Relaxed structures: Fm-3m CaS(100) on P21/m In6S7(101)

5 cells of CaS(100) on 1 of In6S7(101), with [011] along [010]; the film is strained by +4.9% and −3.3% in the plane and −0.2% along its normal. The learned potential PET-MAD placed the film on the substrate, for up to three pairs of terminations. DFT then relaxed up to 6 Å on each side of the interface, with the rest of the substrate held and the rest of the film rigid, and the same atoms of each slab alone.

The interface (35 Ca, 48 In and 91 S atoms), relaxed in r2SCAN+rVV10:
174
Lattice="3.8858 0 0 0 21.0825 0 0 0 61.44" pbc="T T F"
S 1.073 14.095 6.611
S 2.38 20.191 6.819
In 3.014 12.636 7.191
S 2.938 7.623 7.569
In 0.434 19.171 7.884
In 2.946 10.03 8.021
In 0.888 1.82 8.223
S 3.172 16.926 8.497
S 0.986 4.717 9.034
In 1.081 15.174 9.027
In 0.994 7.288 9.283
S 1.003 9.969 9.659
S 3.007 13.546 9.697
S 0.883 19.563 10.355
S 2.901 1.765 10.611
In 2.922 4.443 10.753
In 2.839 18.006 10.948
S 2.929 7.061 11.161
S 1.167 16.048 11.522
In 2.941 10.323 11.949
In 2.914 14.188 12.212
In 0.971 1.657 12.328
S 0.971 4.184 12.542
S 0.971 12.516 12.777
S 2.914 18.686 13.48
In 2.914 7.137 13.748
In 0.971 20.322 13.66
S 0.971 8.772 13.928
S 2.914 14.942 14.631
S 2.914 2.192 14.866
In 2.914 4.719 15.08
In 0.971 13.271 15.196
In 0.971 17.07 15.572
S 2.914 11.405 15.88
S 0.971 20.421 16.275
In 0.971 9.482 16.423
In 0.971 1.963 16.635
S 0.971 4.576 16.777
S 2.914 7.938 17.078
S 0.971 14.028 17.623
S 2.914 17.39 17.924
In 2.914 20.003 18.067
In 2.914 12.484 18.278
S 2.914 1.545 18.426
S 0.971 10.561 18.822
In 2.914 4.896 19.129
In 2.914 8.696 19.506
In 0.971 17.248 19.622
S 0.971 19.775 19.835
S 0.971 7.025 20.07
S 2.914 13.194 20.773
In 2.914 1.645 21.041
In 0.971 14.83 20.954
S 0.971 3.28 21.221
S 2.914 9.45 21.925
S 2.914 17.782 22.159
In 2.914 20.31 22.373
In 0.971 7.779 22.489
In 0.971 11.579 22.865
S 2.914 5.914 23.173
S 0.971 14.93 23.568
In 0.971 3.991 23.717
In 0.971 17.554 23.928
S 0.971 20.167 24.07
S 2.914 2.447 24.372
S 0.971 8.537 24.916
S 2.914 11.899 25.218
In 2.914 14.511 25.36
In 2.914 6.993 25.571
S 2.914 17.136 25.72
S 0.971 5.069 26.115
In 2.914 20.487 26.423
In 2.914 3.204 26.799
In 0.971 11.756 26.915
S 0.971 14.283 27.129
S 0.971 1.533 27.363
S 2.914 7.703 28.067
In 0.971 9.338 28.247
In 2.914 17.236 28.334
S 0.971 18.871 28.515
S 2.914 3.958 29.218
S 2.914 12.291 29.453
In 2.914 14.818 29.666
In 0.971 2.287 29.782
In 0.956 6.113 30.188
S 2.714 0.391 30.384
S 0.984 9.38 30.902
In 1.087 19.517 31.023
In 0.985 11.992 31.252
S 0.99 14.672 31.439
S 3.042 17.958 31.618
S 0.86 3.006 32.205
S 2.914 6.475 32.6
In 2.814 1.404 32.758
In 2.952 9.156 32.8
S 2.934 11.746 32.994
S 0.706 20.678 33.387
In 2.998 14.566 33.68
In 3.524 18.505 34.058
In 0.959 6.38 34.24
S 1.062 8.872 34.566
S 1.604 17.43 35.073
S 2.599 2.173 35.182
In 0.642 3.788 35.386
Ca 1.929 9.759 37.663
Ca 2.007 1.097 37.827
S 0.03 7.606 37.822
S 3.874 11.814 37.764
Ca 1.927 18.024 37.837
S 0.032 20.201 37.792
S 0.183 3.528 37.89
Ca 1.927 13.898 37.892
S 3.856 15.941 37.878
Ca 2.02 5.679 38.03
S 1.999 1.29 40.623
S 1.966 9.706 40.61
Ca 0.014 11.799 40.61
Ca 0.032 20.2 40.63
Ca 0.067 3.382 40.708
S 2.002 5.5 40.713
Ca 0.035 7.672 40.664
S 1.953 13.891 40.678
Ca 0.011 15.999 40.653
S 1.963 18.128 40.667
Ca 1.975 1.269 43.483
S 0.032 3.378 43.483
Ca 1.975 5.486 43.483
S 0.032 7.594 43.483
Ca 1.975 9.702 43.483
S 0.032 11.811 43.483
Ca 1.975 13.919 43.483
S 0.032 16.027 43.483
Ca 1.975 18.135 43.483
S 0.032 20.244 43.483
S 1.975 1.269 46.321
Ca 0.032 3.378 46.321
S 1.975 5.486 46.321
Ca 0.032 7.594 46.321
S 1.975 9.702 46.321
Ca 0.032 11.811 46.321
S 1.975 13.919 46.321
Ca 0.032 16.027 46.321
S 1.975 18.135 46.321
Ca 0.032 20.244 46.321
Ca 1.975 1.269 49.158
S 0.032 3.378 49.158
Ca 1.975 5.486 49.158
S 0.032 7.594 49.158
Ca 1.975 9.702 49.158
S 0.032 11.811 49.158
Ca 1.975 13.919 49.158
S 0.032 16.027 49.158
Ca 1.975 18.135 49.158
S 0.032 20.244 49.158
S 1.976 1.268 51.969
Ca 0.035 3.377 52.005
S 1.976 5.485 51.969
Ca 0.035 7.593 52.005
S 1.976 9.701 51.969
Ca 0.035 11.81 52.005
S 1.976 13.918 51.969
Ca 0.035 16.026 52.005
S 1.976 18.134 51.969
Ca 0.035 20.243 52.005
Ca 1.979 1.266 54.748
Ca 1.979 5.483 54.748
Ca 1.979 9.699 54.748
Ca 1.979 13.916 54.748
Ca 1.979 18.132 54.748
S 0.036 3.376 54.833
S 0.036 7.592 54.833
S 0.036 11.809 54.833
S 0.036 16.025 54.833
S 0.036 20.241 54.833

The strained slab of Fm-3m CaS(100) alone (35 Ca and 35 S atoms), relaxed in r2SCAN+rVV10:
70
Lattice="3.8858 0 0 0 21.0825 0 0 0 30.24" pbc="T T F"
S 0.021 3.373 6.607
S 0.021 7.589 6.607
S 0.021 11.806 6.607
S 0.021 16.022 6.607
S 0.021 20.239 6.607
Ca 1.964 1.264 6.702
Ca 1.964 5.481 6.702
Ca 1.964 9.697 6.702
Ca 1.964 13.914 6.702
Ca 1.964 18.13 6.702
Ca 0.02 3.373 9.444
Ca 0.02 7.59 9.444
Ca 0.02 11.806 9.444
Ca 0.02 16.023 9.444
Ca 0.019 20.239 9.444
S 1.963 1.266 9.467
S 1.963 5.482 9.467
S 1.963 9.699 9.467
S 1.963 13.915 9.467
S 1.963 18.131 9.467
Ca 1.962 1.267 12.284
S 0.019 3.375 12.284
Ca 1.962 5.483 12.284
S 0.019 7.591 12.284
Ca 1.962 9.7 12.284
S 0.019 11.808 12.284
Ca 1.962 13.916 12.284
S 0.019 16.024 12.284
Ca 1.962 18.133 12.284
S 0.019 20.241 12.284
S 1.962 1.267 15.121
Ca 0.019 3.375 15.121
S 1.962 5.483 15.121
Ca 0.019 7.591 15.121
S 1.962 9.7 15.121
Ca 0.019 11.808 15.121
S 1.962 13.916 15.121
Ca 0.019 16.024 15.121
S 1.962 18.133 15.121
Ca 0.019 20.241 15.121
Ca 1.962 1.267 17.958
S 0.019 3.375 17.958
Ca 1.962 5.483 17.958
S 0.019 7.591 17.958
Ca 1.962 9.7 17.958
S 0.019 11.808 17.958
Ca 1.962 13.916 17.958
S 0.019 16.024 17.958
Ca 1.962 18.133 17.958
S 0.019 20.241 17.958
S 1.963 1.266 20.769
Ca 0.022 3.374 20.805
S 1.963 5.482 20.769
Ca 0.022 7.591 20.805
S 1.963 9.699 20.769
Ca 0.022 11.807 20.805
S 1.963 13.915 20.769
Ca 0.022 16.024 20.805
S 1.963 18.132 20.769
Ca 0.022 20.24 20.805
Ca 1.966 1.264 23.548
Ca 1.966 5.48 23.548
Ca 1.966 9.697 23.548
Ca 1.966 13.913 23.548
Ca 1.966 18.13 23.548
S 0.023 3.373 23.633
S 0.023 7.589 23.633
S 0.023 11.806 23.633
S 0.023 16.022 23.633
S 0.023 20.239 23.633
